Relaxed point defects in Ru4TeSe7 (R3)

Each is one defect in a periodic cell, named by the atoms that it adds and removes. Nearby atoms may have rearranged, and its site needn't be the most stable one. Unless it was free, the lattice is the bulk crystal's, which may come from another functional.

Ru in place of one Te atom (Ru17Se28Te3, charge -1, atomic moments summing to 1.2 μB), loosely relaxed in r2SCAN+rVV10:
48
Lattice="0 0 -10.311 -8.5537 4.9385 -3.437 8.5537 4.9385 -3.437" pbc="T T T"
Se -1.019 6.819 -15.049
Ru -4.275 4.975 -13.766
Ru 4.284 4.972 -13.765
Se -2.142 4.991 -12.474
Se 6.437 5.01 -12.469
Se 1.087 6.798 -12.46
Se -5.383 5.573 -11.618
Se 3.181 5.583 -11.633
Se -2.145 7.374 -11.608
Se -4.306 2.491 -10.738
Se 4.275 2.48 -10.721
Ru -6.467 3.733 -10.285
Ru -2.176 3.694 -10.329
Ru 2.165 3.689 -10.324
Ru 6.47 3.741 -10.314
Ru 0.002 7.427 -10.333
Te 0.002 4.929 -9.86
Ru 8.527 4.945 -9.803
Se 1.124 1.812 -9.018
Se -3.237 5.514 -9.029
Se 5.356 5.542 -9.048
Se 2.134 7.46 -9.037
Se -2.152 2.429 -8.181
Se -5.324 4.343 -8.167
Se 3.242 4.342 -8.179
Se -1.092 8.05 -8.2
Se 8.552 4.937 -7.447
Se -0.014 4.929 -7.285
Ru 0.002 2.409 -6.87
Ru -4.27 2.479 -6.884
Ru 4.278 2.471 -6.882
Ru -6.433 6.158 -6.902
Ru -2.106 6.167 -6.876
Ru 2.106 6.154 -6.892
Te -4.27 7.411 -6.419
Te 4.276 7.407 -6.443
Se 2.141 2.483 -5.601
Se -3.15 4.316 -5.585
Se 5.396 4.323 -5.594
Se 1.014 8.007 -5.584
Se -6.425 4.896 -4.753
Se 2.134 4.902 -4.752
Se -1.087 3.093 -4.746
Ru -2.107 1.228 -3.459
Ru 0.007 4.938 -3.452
Se 1.042 3.044 -2.159
Se -1.029 1.869 -1.315
Ru 0.003 0.003 -0.009

Ru in place of one Te atom (Ru17Se28Te3, charge -3, atomic moments summing to 1 μB), loosely relaxed in r2SCAN+rVV10:
48
Lattice="0 0 -10.311 -8.5537 4.9385 -3.437 8.5537 4.9385 -3.437" pbc="T T T"
Se 1.041 8.021 -15.878
Se -1.058 6.805 -15.028
Ru -4.272 4.978 -13.765
Ru 4.287 4.974 -13.768
Se -2.146 4.956 -12.466
Se 6.437 4.977 -12.459
Se 1.077 6.817 -12.476
Se -5.36 5.567 -11.611
Se 3.194 5.569 -11.628
Se -2.14 7.405 -11.608
Se -4.298 2.486 -10.723
Se 4.269 2.475 -10.717
Ru -6.444 3.725 -10.291
Ru -2.168 3.679 -10.32
Ru 2.163 3.687 -10.321
Ru 6.427 3.716 -10.301
Ru -4.269 7.405 -10.316
Ru 0.005 7.437 -10.347
Te 0.001 4.938 -9.869
Se 1.114 1.819 -9.017
Se -3.218 5.521 -9.034
Se 5.372 5.549 -9.044
Se 2.135 7.433 -9.038
Se -2.155 2.447 -8.167
Se -5.346 4.329 -8.156
Se 3.224 4.336 -8.164
Se -1.071 8.041 -8.199
Se -0.01 4.946 -7.271
Ru 0.016 2.431 -6.871
Ru -4.277 2.47 -6.884
Ru -6.443 6.155 -6.899
Ru -2.106 6.168 -6.88
Ru 2.105 6.161 -6.883
Ru -0.023 0.041 -6.436
Se 2.138 2.456 -5.608
Se -3.169 4.324 -5.595
Se 5.385 4.329 -5.601
Se -1.066 3.088 -4.738
Se -6.426 4.917 -4.746
Se 2.127 4.924 -4.741
Se -0.013 0.015 -4.079
Ru -2.1 1.226 -3.456
Ru -8.545 4.939 -3.439
Ru 0.004 4.936 -3.439
Te -4.273 2.47 -3.005
Te 4.278 2.469 -3.003
Se 1.055 3.054 -2.165
Se -1.043 1.851 -1.305

Ru in place of one Se atom (Ru17Se27Te4, charge +2), loosely relaxed in r2SCAN+rVV10:
48
Lattice="0 0 -10.311 -8.5537 4.9385 -3.437 8.5537 4.9385 -3.437" pbc="T T T"
Se -1.053 6.83 -15.06
Se 4.254 7.395 -14.187
Ru 4.291 4.978 -13.764
Ru 2.186 8.61 -13.767
Ru -0.15 4.941 -13.656
Ru -4.119 4.976 -13.682
Se 6.418 5.022 -12.476
Ru -2.16 5.144 -12.393
Se 1.155 6.783 -12.443
Se -5.383 5.564 -11.596
Se 3.178 5.565 -11.632
Se -2.124 7.385 -11.632
Se 4.27 2.48 -10.755
Se 0.002 9.874 -10.762
Ru -2.201 3.742 -10.479
Ru 6.387 3.717 -10.369
Ru 2.167 3.664 -10.334
Ru 0.043 7.452 -10.316
Te -8.54 4.937 -9.886
Te 0.02 4.938 -9.899
Se 1.137 1.83 -9.024
Se -3.262 5.511 -9.022
Se 5.305 5.5 -9.035
Se 2.147 7.485 -9.026
Se -2.142 2.43 -8.169
Se 3.245 4.342 -8.186
Se -5.3 4.35 -8.184
Se -1.098 8.035 -8.194
Se -0.005 4.938 -7.329
Ru -4.28 2.479 -6.873
Ru 0.019 2.513 -6.893
Ru 4.249 2.459 -6.868
Ru -2.097 6.134 -6.885
Ru 6.455 6.128 -6.898
Ru 2.103 6.164 -6.909
Te -4.265 7.394 -6.438
Te 4.304 7.377 -6.436
Se 2.131 2.528 -5.592
Se -3.128 4.296 -5.582
Se 5.416 4.282 -5.585
Se 1.034 7.964 -5.593
Se -6.43 4.904 -4.756
Se 2.151 4.88 -4.759
Se -1.119 3.089 -4.741
Ru 2.1 1.233 -3.468
Ru 8.547 4.94 -3.44
Se 1.02 3.023 -2.151
Se -1.027 1.858 -1.335

Ru in place of one Se atom (Ru17Se27Te4, charge +4), loosely relaxed in r2SCAN+rVV10:
48
Lattice="0 0 -10.311 -8.5537 4.9385 -3.437 8.5537 4.9385 -3.437" pbc="T T T"
Se 0.998 7.992 -15.866
Se -1.041 6.845 -15.037
Se 4.272 7.408 -14.169
Ru -4.257 4.97 -13.761
Ru 4.287 4.979 -13.76
Ru 2.165 8.608 -13.705
Se -2.145 5.006 -12.46
Se 1.147 6.723 -12.483
Se 6.435 5.016 -12.436
Se -1.023 1.94 -11.605
Se -5.402 5.551 -11.612
Se 3.179 5.568 -11.624
Se -2.182 7.353 -11.64
Se 4.268 2.478 -10.743
Ru 0.014 7.575 -10.428
Ru -2.189 3.712 -10.319
Ru 2.167 3.685 -10.322
Ru 6.369 3.7 -10.268
Ru 4.28 7.404 -10.311
Te 0.012 4.964 -9.858
Te -8.536 4.928 -9.392
Se 1.132 1.815 -8.98
Se -3.256 5.507 -9.023
Se 5.256 5.518 -9.05
Se 2.18 7.451 -9.03
Se -2.12 2.413 -8.163
Se -5.285 4.322 -8.195
Se 3.228 4.347 -8.175
Se -1.154 8.011 -8.181
Se -0.012 4.936 -7.309
Ru 6.562 6.076 -6.961
Ru 0.005 9.872 -7.016
Ru 4.276 2.469 -6.872
Ru -2.125 6.142 -6.89
Ru 2.099 6.156 -6.898
Ru 0.014 2.513 -6.836
Ru 8.543 4.942 -6.443
Te 4.29 7.384 -6.407
Se 2.171 2.573 -5.619
Se -3.149 4.298 -5.571
Se 5.366 4.274 -5.577
Se -1.096 3.139 -4.773
Se -6.372 4.864 -4.734
Se 2.132 4.906 -4.741
Ru 1.989 1.17 -3.552
Ru -0.002 4.937 -3.436
Te 4.255 2.463 -2.976
Se 1.024 3.089 -2.159

Ru in place of one Se atom (Ru17Se27Te4, charge -2), loosely relaxed in r2SCAN+rVV10:
48
Lattice="0 0 -10.311 -8.5537 4.9385 -3.437 8.5537 4.9385 -3.437" pbc="T T T"
Se -4.291 7.393 -14.186
Se 4.265 7.385 -14.184
Ru -4.272 4.978 -13.758
Ru -2.175 8.608 -13.8
Ru 2.176 8.589 -13.767
Ru 0 4.952 -13.737
Te 0.005 9.844 -13.328
Ru -2.132 4.971 -12.458
Se 6.405 4.956 -12.471
Se 1.127 6.769 -12.462
Se -2.138 7.206 -11.661
Se -5.333 5.539 -11.621
Se 3.192 5.542 -11.632
Se -0.02 9.845 -10.761
Ru -2.197 3.7 -10.34
Ru 2.168 3.654 -10.331
Ru -4.29 7.39 -10.312
Ru 0.036 7.419 -10.319
Ru 4.28 7.389 -10.307
Te -0.007 4.912 -9.926
Se 1.111 1.814 -9.025
Se -3.234 5.505 -9.036
Se 5.321 5.478 -9.035
Se 2.135 7.432 -9.044
Se -2.147 2.419 -8.156
Se -5.318 4.321 -8.175
Se 3.239 4.31 -8.174
Se -1.085 8.007 -8.194
Se -0.005 4.909 -7.324
Ru 0.009 2.483 -6.88
Ru -6.473 6.134 -6.908
Ru -2.102 6.121 -6.89
Ru 2.114 6.136 -6.91
Ru 6.454 6.127 -6.889
Ru -0.016 9.852 -6.894
Te -4.282 7.373 -6.452
Se 2.142 2.502 -5.604
Se -3.166 4.294 -5.576
Se 5.401 4.274 -5.601
Se 1.038 7.953 -5.604
Se -6.451 4.886 -4.756
Se 2.144 4.886 -4.752
Se -1.091 3.085 -4.73
Se -1.06 6.778 -4.725
Ru 4.29 4.951 -3.464
Te -4.256 2.457 -3.01
Se 1.033 3.03 -2.165
Se -1.047 1.857 -1.312

Ru in place of one Se atom (Ru17Se27Te4, charge +1, atomic moments summing to 1 μB), loosely relaxed in r2SCAN+rVV10:
48
Lattice="0 0 -10.311 -8.5537 4.9385 -3.437 8.5537 4.9385 -3.437" pbc="T T T"
Se -1.051 6.82 -15.053
Se 4.258 7.399 -14.195
Ru 4.292 4.976 -13.76
Ru 2.181 8.608 -13.771
Ru -0.103 4.945 -13.681
Ru -4.159 4.983 -13.719
Se 6.415 5.02 -12.469
Ru -2.189 5.111 -12.385
Se 1.142 6.784 -12.448
Se -5.376 5.564 -11.607
Se 3.175 5.569 -11.634
Se -2.139 7.354 -11.625
Se 4.279 2.483 -10.756
Ru -2.181 3.723 -10.438
Ru 6.393 3.715 -10.369
Ru 2.176 3.665 -10.334
Ru 0.049 7.452 -10.316
Te -8.537 4.94 -9.885
Te 0.02 4.937 -9.91
Se 1.135 1.834 -9.02
Se -3.258 5.512 -9.024
Se 5.31 5.501 -9.036
Se 2.143 7.482 -9.022
Se -2.144 2.431 -8.158
Se -5.302 4.348 -8.188
Se 3.247 4.347 -8.184
Se -1.1 8.039 -8.196
Se -8.551 4.938 -7.326
Se 0.001 4.94 -7.332
Ru -4.283 2.477 -6.872
Ru 0.016 2.517 -6.886
Ru 4.252 2.468 -6.868
Ru -2.095 6.134 -6.892
Ru 6.457 6.126 -6.896
Ru 2.111 6.164 -6.905
Te -4.265 7.397 -6.44
Te 4.311 7.386 -6.432
Se 2.13 2.537 -5.589
Se -3.137 4.299 -5.587
Se 5.411 4.289 -5.585
Se 1.029 7.963 -5.596
Se -6.438 4.906 -4.754
Se 2.144 4.883 -4.752
Se -1.119 3.099 -4.735
Ru 2.103 1.23 -3.466
Ru 8.542 4.942 -3.438
Se 1.023 3.03 -2.154
Se -1.024 1.858 -1.331

Ru in place of one Se atom (Ru17Se27Te4, charge +3, atomic moments summing to 0.9 μB), loosely relaxed in r2SCAN+rVV10:
48
Lattice="0 0 -10.311 -8.5537 4.9385 -3.437 8.5537 4.9385 -3.437" pbc="T T T"
Se 1.002 7.996 -15.862
Se -1.035 6.842 -15.036
Ru -4.262 4.97 -13.758
Ru 4.289 4.987 -13.759
Ru 0.001 4.937 -13.744
Ru 2.168 8.619 -13.708
Se -2.146 5.003 -12.459
Se 1.145 6.736 -12.482
Se 6.433 5.012 -12.433
Se -1.017 1.921 -11.614
Se -5.401 5.557 -11.613
Se 3.179 5.569 -11.624
Se -2.183 7.353 -11.63
Se -4.285 2.479 -10.733
Se 4.271 2.477 -10.744
Ru 0.011 7.553 -10.413
Ru -2.185 3.707 -10.317
Ru 2.171 3.681 -10.319
Ru 6.373 3.693 -10.266
Ru 4.281 7.399 -10.304
Te 0.014 4.95 -9.859
Te -8.542 4.931 -9.422
Se 1.128 1.816 -8.98
Se -3.255 5.504 -9.02
Se 5.264 5.509 -9.046
Se 2.173 7.451 -9.029
Se -2.127 2.411 -8.165
Se -5.285 4.322 -8.187
Se 3.228 4.348 -8.169
Se -1.142 8.026 -8.186
Se -0.017 4.933 -7.309
Ru 6.538 6.086 -6.95
Ru 0.003 9.873 -6.975
Ru 4.272 2.471 -6.866
Ru -2.118 6.148 -6.885
Ru 2.089 6.161 -6.894
Ru 0.007 2.51 -6.837
Ru 8.548 4.938 -6.565
Te 4.279 7.389 -6.408
Se 2.155 2.565 -5.613
Se -3.147 4.302 -5.568
Se 5.371 4.281 -5.577
Se -1.093 3.134 -4.766
Se -6.391 4.865 -4.738
Se 2.133 4.905 -4.739
Ru 2.025 1.179 -3.53
Te 4.269 2.474 -2.98
Se 1.03 3.079 -2.157

Ru in place of one Se atom (Ru17Se27Te4, charge -1, atomic moments summing to 1.1 μB), loosely relaxed in r2SCAN+rVV10:
48
Lattice="0 0 -10.311 -8.5537 4.9385 -3.437 8.5537 4.9385 -3.437" pbc="T T T"
Se -4.29 7.392 -14.197
Se 4.262 7.383 -14.191
Ru -2.174 8.616 -13.807
Ru 2.178 8.587 -13.762
Ru -0.015 4.945 -13.721
Ru -4.236 4.958 -13.746
Te 0.007 9.845 -13.33
Se 6.407 4.972 -12.47
Se 1.129 6.764 -12.456
Ru -2.184 5.028 -12.441
Se -2.151 7.269 -11.654
Se -5.343 5.534 -11.615
Se 3.19 5.549 -11.633
Se -0.012 9.845 -10.765
Ru -2.189 3.688 -10.37
Ru 2.174 3.655 -10.339
Ru -4.292 7.387 -10.301
Ru 0.034 7.417 -10.32
Ru 4.277 7.389 -10.294
Te 0.004 4.906 -9.922
Se 1.124 1.817 -9.03
Se -3.241 5.495 -9.034
Se 5.314 5.475 -9.036
Se 2.127 7.441 -9.034
Se -2.151 2.406 -8.158
Se -5.308 4.32 -8.179
Se 3.242 4.309 -8.181
Se -1.09 8.016 -8.19
Se -0.007 4.911 -7.33
Ru 0.01 2.484 -6.89
Ru -6.462 6.131 -6.908
Ru -2.1 6.121 -6.892
Ru 2.109 6.131 -6.915
Ru 6.453 6.119 -6.894
Ru -0.014 9.854 -6.878
Te -4.277 7.372 -6.454
Te 4.296 7.373 -6.442
Se 2.133 2.498 -5.602
Se -3.141 4.286 -5.58
Se 5.404 4.272 -5.596
Se 1.041 7.944 -5.6
Se -6.456 4.884 -4.76
Se -1.101 3.082 -4.737
Se 2.136 4.876 -4.748
Se -1.049 6.784 -4.729
Ru 4.29 4.951 -3.459
Se 1.032 3.021 -2.169
Se -1.036 1.848 -1.321

Ru in place of one Se atom (Ru17Se27Te4, charge -3, atomic moments summing to 1 μB), loosely relaxed in r2SCAN+rVV10:
48
Lattice="0 0 -10.311 -8.5537 4.9385 -3.437 8.5537 4.9385 -3.437" pbc="T T T"
Se -4.288 7.39 -14.182
Se 4.261 7.381 -14.174
Ru -4.271 4.976 -13.761
Ru -2.176 8.604 -13.801
Ru 2.178 8.593 -13.769
Ru -0.018 4.934 -13.734
Te 0.006 9.848 -13.346
Se 6.403 4.949 -12.475
Se 1.109 6.776 -12.472
Ru -2.149 4.987 -12.435
Se -2.143 7.23 -11.654
Se -5.326 5.531 -11.613
Se 3.209 5.536 -11.622
Se -0.012 9.846 -10.756
Ru -2.18 3.68 -10.356
Ru 2.175 3.657 -10.335
Ru -4.285 7.38 -10.309
Ru 0.034 7.424 -10.324
Ru 4.277 7.383 -10.3
Te 0.001 4.913 -9.933
Se 1.094 1.828 -9.032
Se -3.221 5.503 -9.041
Se 5.337 5.485 -9.043
Se 2.134 7.415 -9.042
Se -5.333 4.303 -8.167
Se 3.222 4.294 -8.171
Se -1.072 8.004 -8.19
Se -2.149 2.438 -8.139
Se -0.007 4.911 -7.313
Ru 0.007 2.489 -6.883
Ru -6.466 6.134 -6.903
Ru -2.1 6.128 -6.895
Ru 2.115 6.128 -6.913
Ru 6.456 6.125 -6.893
Ru -0.017 9.846 -6.885
Te -4.278 7.378 -6.471
Se 2.135 2.481 -5.603
Se -3.183 4.308 -5.592
Se 5.383 4.284 -5.607
Se 1.058 7.958 -5.609
Se -6.453 4.911 -4.751
Se -1.078 3.082 -4.724
Se 2.145 4.909 -4.749
Se -1.068 6.765 -4.722
Ru 4.288 4.952 -3.464
Te -4.255 2.457 -3.018
Se 1.054 3.039 -2.166
Se -1.052 1.838 -1.311

Te in place of one Ru atom (Ru15Se28Te5, charge +2), loosely relaxed in r2SCAN+rVV10:
48
Lattice="0 0 -10.311 -8.5537 4.9385 -3.437 8.5537 4.9385 -3.437" pbc="T T T"
Se 4.261 7.41 -14.19
Ru -4.238 4.978 -13.769
Ru 2.181 8.605 -13.755
Te 0.008 9.869 -13.314
Se -2.133 5.03 -12.466
Se 1.128 6.774 -12.455
Se 6.197 5.019 -12.364
Se -1.14 2.062 -11.726
Se -5.359 5.567 -11.636
Se 3.141 5.597 -11.641
Se -2.147 7.362 -11.627
Se 4.275 2.476 -10.757
Ru -2.195 3.716 -10.328
Ru 2.193 3.711 -10.336
Ru 6.367 3.687 -10.326
Ru -4.272 7.405 -10.317
Ru -0.012 7.431 -10.341
Te 0.003 4.934 -9.884
Se -3.276 5.492 -9.024
Se 5.312 5.505 -9.03
Se 2.135 7.42 -9.038
Se 1.243 2.023 -8.913
Se -1.209 7.853 -8.302
Se -2.146 2.462 -8.183
Se -5.31 4.347 -8.185
Se 3.282 4.358 -8.192
Se -0.003 4.929 -7.319
Se 8.543 4.938 -7.311
Ru -4.275 2.467 -6.881
Ru 0.027 2.514 -6.885
Ru -2.112 6.117 -6.886
Ru 2.122 6.116 -6.905
Ru -6.441 6.151 -6.905
Te -4.273 7.395 -6.445
Te 4.286 7.398 -6.447
Se 2.138 2.522 -5.593
Se -3.112 4.279 -5.577
Se 5.388 4.309 -5.583
Se 1.138 7.781 -5.489
Se -6.207 4.87 -4.859
Se -1.099 3.099 -4.762
Se 2.123 4.852 -4.754
Se -1.042 6.807 -4.746
Ru -2.107 1.219 -3.467
Te -8.549 4.935 -3.451
Ru 4.247 4.971 -3.459
Ru 0.002 4.934 -3.444
Se 1.045 3.043 -2.159

Te in place of one Ru atom (Ru15Se28Te5, charge +4), relaxed in r2SCAN+rVV10:
48
Lattice="0 0 -10.311 -8.5537 4.9385 -3.437 8.5537 4.9385 -3.437" pbc="T T T"
Se 4.261 7.41 -14.193
Ru -4.253 4.983 -13.764
Se -2.133 5.036 -12.468
Se 1.126 6.768 -12.454
Se 6.192 5.001 -12.347
Se -5.361 5.57 -11.628
Se 3.138 5.601 -11.634
Se -2.154 7.358 -11.619
Se 4.274 2.484 -10.756
Ru 2.177 3.69 -10.35
Ru -6.377 3.682 -10.326
Ru -2.179 3.688 -10.328
Ru 6.376 3.686 -10.313
Ru -4.273 7.405 -10.317
Ru -0.002 7.45 -10.343
Te -8.545 4.933 -9.865
Te 0.004 4.939 -9.884
Se -3.279 5.483 -9.029
Se 5.299 5.511 -9.028
Se 2.136 7.441 -9.042
Se 1.238 2.026 -8.904
Se -1.205 7.844 -8.312
Se -2.147 2.444 -8.177
Se -5.307 4.339 -8.19
Se 3.279 4.362 -8.19
Se 0.002 4.929 -7.322
Se 8.549 4.939 -7.313
Ru -4.276 2.468 -6.88
Ru 0.021 2.506 -6.886
Ru -2.095 6.125 -6.881
Ru 2.111 6.145 -6.905
Ru 6.453 6.131 -6.9
Ru -6.443 6.152 -6.912
Te 0.002 9.874 -6.89
Te -4.265 7.391 -6.443
Se 2.147 2.526 -5.597
Se -3.116 4.277 -5.583
Se 5.388 4.303 -5.586
Se 1.143 7.772 -5.463
Se -6.202 4.89 -4.867
Se -1.105 3.101 -4.766
Se 2.124 4.845 -4.75
Se -1.047 6.802 -4.74
Ru 4.266 4.974 -3.464
Ru 0 4.934 -3.448
Te -4.26 2.463 -3.009
Se 1.043 3.049 -2.169
Se -1.15 2.071 -1.445

Te in place of one Ru atom (Ru15Se28Te5, charge +3, atomic moments summing to 0.9 μB), loosely relaxed in r2SCAN+rVV10:
48
Lattice="0 0 -10.311 -8.5537 4.9385 -3.437 8.5537 4.9385 -3.437" pbc="T T T"
Se 4.263 7.413 -14.19
Ru -4.243 4.976 -13.765
Ru 2.178 8.61 -13.759
Te 0.007 9.872 -13.308
Se -2.131 5.032 -12.467
Se 1.126 6.769 -12.453
Se 6.197 5.01 -12.358
Se -1.146 2.062 -11.739
Se -5.362 5.566 -11.633
Se 3.141 5.597 -11.64
Se -2.149 7.361 -11.624
Se 4.275 2.476 -10.756
Ru -2.183 3.703 -10.328
Ru 2.188 3.7 -10.343
Ru 6.37 3.685 -10.323
Ru -4.274 7.404 -10.322
Ru -0.007 7.44 -10.34
Te 0.007 4.937 -9.882
Se -3.277 5.488 -9.028
Se 5.308 5.508 -9.032
Se 2.136 7.434 -9.038
Se 1.242 2.023 -8.911
Se -1.205 7.85 -8.304
Se -2.143 2.452 -8.18
Se -5.311 4.348 -8.187
Se 3.281 4.363 -8.191
Se -0.007 4.93 -7.319
Se 8.545 4.938 -7.31
Ru -4.276 2.468 -6.885
Ru 0.029 2.513 -6.888
Ru -2.109 6.124 -6.882
Ru 2.11 6.128 -6.906
Ru 6.446 6.144 -6.9
Ru -6.444 6.155 -6.903
Te 0.004 9.873 -6.888
Te -4.271 7.397 -6.443
Te 4.284 7.396 -6.445
Se 2.144 2.523 -5.593
Se -3.113 4.276 -5.58
Se 5.389 4.301 -5.584
Se 1.141 7.778 -5.477
Se -6.206 4.881 -4.859
Se -1.101 3.096 -4.764
Se 2.126 4.849 -4.752
Se -1.043 6.805 -4.746
Ru 0.001 4.933 -3.45
Ru 4.259 4.977 -3.464
Se 1.04 3.049 -2.16

Te in place of one Ru atom (Ru15Se28Te5, charge +5, atomic moments summing to 0.9 μB), loosely relaxed in r2SCAN+rVV10:
48
Lattice="0 0 -10.311 -8.5537 4.9385 -3.437 8.5537 4.9385 -3.437" pbc="T T T"
Se 4.258 7.406 -14.193
Ru -4.26 4.982 -13.765
Ru 2.176 8.618 -13.768
Te 0.009 9.87 -13.305
Se -2.135 5.036 -12.473
Se 1.128 6.77 -12.451
Se 6.16 5.002 -12.333
Se -1.147 2.072 -11.751
Se -5.357 5.569 -11.622
Se 3.131 5.599 -11.631
Se -2.157 7.36 -11.625
Se 4.271 2.481 -10.758
Ru -2.185 3.686 -10.326
Ru 2.175 3.687 -10.348
Ru 6.372 3.692 -10.33
Ru -4.271 7.405 -10.315
Ru -0.001 7.449 -10.331
Te 0 4.935 -9.881
Se -3.279 5.484 -9.025
Se 5.307 5.515 -9.021
Se 2.126 7.441 -9.038
Se 1.251 2.028 -8.901
Se -1.214 7.844 -8.313
Se -2.134 2.443 -8.184
Se -5.308 4.338 -8.196
Se 3.286 4.363 -8.191
Se 0 4.93 -7.323
Se 8.542 4.936 -7.315
Ru -4.275 2.468 -6.881
Ru 0.019 2.505 -6.898
Ru -6.45 6.142 -6.901
Ru -2.093 6.135 -6.878
Ru 2.108 6.144 -6.912
Ru 6.456 6.141 -6.894
Te 0.004 9.874 -6.888
Te -4.269 7.389 -6.444
Se 2.151 2.526 -5.594
Se -3.104 4.278 -5.586
Se 5.388 4.306 -5.595
Se 1.145 7.773 -5.465
Se -6.174 4.888 -4.884
Se -1.099 3.103 -4.766
Se 2.123 4.847 -4.746
Se -1.039 6.797 -4.737
Ru 4.27 4.97 -3.467
Ru 0.002 4.934 -3.441
Te -4.264 2.462 -3.007
Se 1.041 3.052 -2.167

Se in place of one Ru atom (Ru15Se29Te4, charge +2), loosely relaxed in r2SCAN+rVV10:
48
Lattice="0 0 -10.311 -8.5537 4.9385 -3.437 8.5537 4.9385 -3.437" pbc="T T T"
Se 4.262 7.409 -14.192
Ru -4.255 4.977 -13.77
Ru 4.263 4.97 -13.767
Ru 2.176 8.609 -13.765
Te 0.007 9.869 -13.317
Se -2.135 5.025 -12.47
Se 1.128 6.771 -12.455
Se 6.244 5.008 -12.392
Se -1.118 2.019 -11.699
Se -5.373 5.574 -11.64
Se 3.146 5.592 -11.635
Se -2.149 7.362 -11.625
Se 4.275 2.475 -10.758
Ru -2.186 3.702 -10.332
Ru 2.184 3.696 -10.335
Ru 6.372 3.69 -10.332
Ru -4.272 7.405 -10.316
Ru -0.01 7.438 -10.33
Te 0.004 4.934 -9.881
Se -3.27 5.493 -9.027
Se 5.31 5.507 -9.028
Se 2.131 7.435 -9.033
Se 1.213 1.984 -8.943
Se -1.179 7.892 -8.273
Se -2.143 2.447 -8.188
Se -5.31 4.345 -8.186
Se 3.275 4.355 -8.189
Se -0.002 4.93 -7.32
Se 8.545 4.937 -7.314
Ru -4.274 2.468 -6.88
Ru 0.023 2.507 -6.897
Ru -6.448 6.148 -6.896
Ru -2.103 6.131 -6.888
Ru 2.116 6.131 -6.902
Te -4.274 7.393 -6.442
Te 4.289 7.398 -6.444
Se 2.138 2.522 -5.594
Se -3.117 4.285 -5.581
Se 5.403 4.303 -5.576
Se 1.118 7.826 -5.518
Se -1.1 3.1 -4.763
Se -6.256 4.881 -4.829
Se 2.125 4.858 -4.75
Se -1.028 6.819 -4.751
Ru -2.1 1.215 -3.456
Se -8.548 4.936 -3.456
Ru 0.002 4.935 -3.447
Se 1.03 3.035 -2.155

Se in place of one Ru atom (Ru15Se29Te4, charge +4, atomic moments summing to 1.8 μB), loosely relaxed in r2SCAN+rVV10:
48
Lattice="0 0 -10.311 -8.5537 4.9385 -3.437 8.5537 4.9385 -3.437" pbc="T T T"
Se 4.259 7.408 -14.195
Ru -4.266 4.981 -13.766
Ru 2.171 8.616 -13.78
Se -2.133 5.034 -12.475
Se 1.128 6.772 -12.454
Se 6.193 5.001 -12.358
Se -1.135 2.043 -11.72
Se -5.379 5.583 -11.635
Se 3.136 5.597 -11.636
Se -2.157 7.362 -11.623
Se 4.271 2.479 -10.757
Ru -2.183 3.685 -10.328
Ru 2.181 3.697 -10.34
Ru 6.376 3.693 -10.343
Ru -4.272 7.405 -10.318
Ru -0.005 7.445 -10.326
Te -8.545 4.936 -9.877
Te 0.003 4.937 -9.878
Se -3.276 5.492 -9.026
Se 5.309 5.516 -9.023
Se 2.121 7.445 -9.04
Se 1.215 1.986 -8.947
Se -1.179 7.887 -8.269
Se -2.127 2.441 -8.183
Se -5.31 4.339 -8.194
Se 3.281 4.359 -8.189
Se -0.003 4.929 -7.322
Se 8.542 4.931 -7.313
Ru -4.274 2.468 -6.883
Ru 0.022 2.508 -6.9
Ru -6.455 6.143 -6.888
Ru -2.101 6.13 -6.884
Ru 2.106 6.148 -6.908
Ru 6.461 6.142 -6.879
Se 0.004 9.869 -6.892
Te -4.271 7.39 -6.44
Se 2.151 2.523 -5.597
Se -3.108 4.279 -5.582
Se 5.409 4.29 -5.582
Se 1.132 7.8 -5.493
Se -6.206 4.888 -4.858
Se -1.099 3.099 -4.762
Se -1.033 6.805 -4.753
Se 2.125 4.849 -4.745
Ru 4.278 4.97 -3.466
Ru 0.003 4.934 -3.445
Te -4.263 2.461 -3.005
Se 1.034 3.046 -2.15

Se in place of one Ru atom (Ru15Se29Te4, charge +3, atomic moments summing to 0.9 μB), loosely relaxed in r2SCAN+rVV10:
48
Lattice="0 0 -10.311 -8.5537 4.9385 -3.437 8.5537 4.9385 -3.437" pbc="T T T"
Se 4.259 7.409 -14.193
Ru -4.261 4.977 -13.767
Ru 2.177 8.611 -13.768
Te 0.012 9.869 -13.319
Se -2.133 5.024 -12.475
Se 1.13 6.774 -12.457
Se 6.203 5.007 -12.369
Se -1.122 2.016 -11.693
Se -5.376 5.575 -11.634
Se 3.138 5.594 -11.635
Se -2.151 7.361 -11.626
Se 4.274 2.475 -10.758
Ru -2.194 3.704 -10.328
Ru 2.186 3.698 -10.336
Ru 6.375 3.69 -10.346
Ru -4.271 7.406 -10.318
Ru -0.003 7.443 -10.322
Ru 4.279 7.405 -10.317
Te 0.002 4.934 -9.879
Se -3.276 5.496 -9.023
Se 5.317 5.508 -9.025
Se 2.121 7.433 -9.027
Se 1.22 1.99 -8.944
Se -1.184 7.886 -8.272
Se -2.129 2.449 -8.195
Se -5.312 4.344 -8.189
Se 3.282 4.355 -8.193
Se -0.004 4.931 -7.321
Se 8.538 4.938 -7.313
Ru 0.02 2.507 -6.903
Ru -6.454 6.144 -6.887
Ru -2.105 6.132 -6.886
Ru 2.116 6.128 -6.908
Se 0.005 9.872 -6.891
Te -4.275 7.394 -6.44
Te 4.288 7.395 -6.442
Se 2.145 2.524 -5.595
Se -3.107 4.282 -5.582
Se 5.406 4.3 -5.584
Se 1.121 7.827 -5.52
Se -6.218 4.883 -4.851
Se -1.098 3.1 -4.759
Se -1.02 6.811 -4.754
Se 2.123 4.859 -4.746
Ru -2.101 1.215 -3.452
Ru 4.268 4.97 -3.464
Ru 0.004 4.933 -3.442
Se 1.023 3.037 -2.148
